Relaxed surfaces of Ga2SiTe (I-42d)

Miller indices refer to the conventional cell with roughly a = 5.9 Å, c = 11.8 Å. A slab's termination, or an adsorbate's site, needn't be the most stable one. Unless it was free, the lattice is the bulk crystal's, which may come from another functional.

A (110) slab (12 Ga, 6 Si and 6 Te atoms), relaxed in r2SCAN:
24
Lattice="7.2401 0 0 -2.4202 6.8236 0 0 0 25.1221" pbc="T T F"
Si 2.591 3.422 6.947
Te 4.785 6.779 7.248
Ga 0.547 2.502 7.736
Ga 2.387 5.605 7.92
Ga 3.42 2.433 9.01
Te 5.945 3.461 9.433
Si 3.512 0.064 9.451
Ga -1.207 6.198 9.603
Te 2.351 3.472 11.447
Ga 2.428 6.226 11.36
Si 7.159 0.052 11.509
Ga -0.169 2.44 11.751
Ga -1.379 5.852 13.371
Si 5.949 3.464 13.613
Te 3.561 0.06 13.675
Ga 3.638 2.814 13.762
Ga 0.003 2.786 15.519
Te 7.155 0.05 15.69
Si 2.302 3.475 15.671
Ga 2.21 5.845 16.112
Ga 3.597 2.193 17.202
Ga -0.663 5.914 17.386
Te 5.995 3.367 17.874
Si 3.801 0.01 18.175

A (101) slab (24 Ga, 12 Si and 12 Te atoms), relaxed in r2SCAN:
48
Lattice="5.9074 0 0 0 13.2204 0 0 0 30.1145" pbc="T T F"
Te 3.098 7.825 7.585
Te 5.19 2.72 7.931
Ga 2.096 10.282 7.996
Ga 3.906 11.883 8.772
Ga 1.955 5.81 8.914
Si 5.859 10.528 9.042
Si 3.219 3.749 9.236
Ga 1.427 2.133 9.635
Ga 4.835 8.422 9.595
Si 2.737 0.103 10.269
Si 0.148 6.497 10.417
Ga 1.34 11.417 10.842
Ga 4.534 4.719 10.99
Te 2.988 9.247 11.672
Te 0.042 2.633 11.91
Ga 4.008 0.722 12.262
Ga 1.21 7.321 12.423
Te 2.979 5.331 13.132
Te 5.803 11.924 13.058
Ga 4.382 9.762 13.963
Ga 1.542 3.218 14.108
Si 2.961 1.308 14.344
Si 5.892 7.952 14.409
Ga 1.765 12.553 15.001
Ga 4.719 5.974 15.113
Si 2.938 10.575 15.706
Si 0.007 3.999 15.77
Ga 4.495 2.089 16.006
Ga 1.428 8.766 16.151
Te 0.025 13.196 16.983
Te 2.849 6.604 17.057
Ga 4.164 11.207 17.691
Ga 1.054 4.585 17.853
Te 2.995 2.674 18.205
Te 0.034 9.28 18.442
Ga 1.58 0.589 19.124
Ga 4.294 7.11 19.273
Si 3.102 12.03 19.698
Si 5.691 5.205 19.846
Ga 4.38 3.174 20.48
Ga 1.881 10.106 20.52
Si 0.265 1.558 20.878
Si 2.905 8 21.073
Ga 4.909 12.717 21.2
Ga 0.952 6.644 21.343
Ga 5.05 8.245 22.119
Te 2.236 2.587 22.183
Te 0.145 10.702 22.53

A (102) slab (20 Ga, 10 Si and 10 Te atoms), relaxed in r2SCAN:
40
Lattice="5.9074 0 0 0 16.7174 0 0 0 23.0382" pbc="T T F"
Si 3.226 6.328 7.007
Si 3.046 10.549 6.963
Te 2.984 2.084 7.246
Te 2.921 14.625 7.219
Ga 2.136 8.432 7.606
Ga 1.891 4.511 7.741
Ga 1.668 12.245 7.907
Ga 1.561 16.707 8.007
Ga 4.285 10.671 9.027
Ga 3.965 6.34 9.33
Te 5.815 8.384 9.293
Si 5.76 12.532 9.418
Ga 4.563 14.599 9.404
Te 5.779 4.175 9.476
Si 5.709 16.696 9.565
Ga 4.298 1.904 9.677
Ga 1.34 0.171 11.438
Ga 1.686 4.182 11.519
Si 2.833 6.291 11.462
Te 2.852 10.46 11.484
Ga 1.045 12.54 11.519
Si 2.833 2.072 11.576
Ga 1.34 8.192 11.6
Te 2.852 14.62 11.554
Ga 4.298 6.459 13.361
Si 5.709 8.385 13.473
Te 5.779 4.188 13.562
Ga 4.563 10.482 13.634
Si 5.76 12.549 13.62
Ga 3.965 2.023 13.708
Te 5.815 16.696 13.745
Ga 4.285 14.41 14.011
Ga 1.561 8.374 15.032
Ga 1.668 12.835 15.132
Ga 1.891 3.852 15.297
Ga 2.136 16.648 15.432
Te 2.984 6.279 15.792
Te 2.921 10.455 15.819
Si 3.226 2.035 16.031
Si 3.046 14.532 16.075

A (211) slab (16 Ga, 8 Si and 8 Te atoms), relaxed in r2SCAN with the first 13 atoms held:
32
Lattice="7.2401 0 0 0.0102 11.055 0 0 0 23.9922" pbc="T T F"
Ga 0.129 6.87 10.16
Te 1.21 2.37 10.353
Ga 5.917 3.239 10.934
Te 0.01 9.477 10.997
Ga 4.717 10.504 11.19
Si 6.04 5.529 11.642
Ga 3.749 6.239 11.706
Si 4.83 1.581 12.287
Ga 2.539 2.133 12.738
Te 3.63 8.687 12.931
Ga 1.097 9.557 13.512
Te 2.42 4.739 13.576
Ga 7.127 5.767 13.769
Si 7.053 10.349 7.001
Te 6.284 7.809 7.685
Ga 5.177 0.418 7.99
Te 5.075 3.121 8.246
Ga 3.856 8.078 8.651
Ga 1.128 10.908 8.992
Si 3.449 10.346 9.111
Ga 2.838 4.087 9.166
Si 2.465 6.382 9.628
Si 1.224 0.827 14.295
Ga 6.152 1.536 14.334
Si 7.131 7.93 14.87
Ga 4.775 8.335 15.541
Te 6.255 3.938 15.573
Ga 2.878 1.82 15.864
Ga 3.648 4.429 16.06
Te 4.881 0.041 16.284
Ga 1.695 7.336 16.279
Si 3.726 6.708 17.192
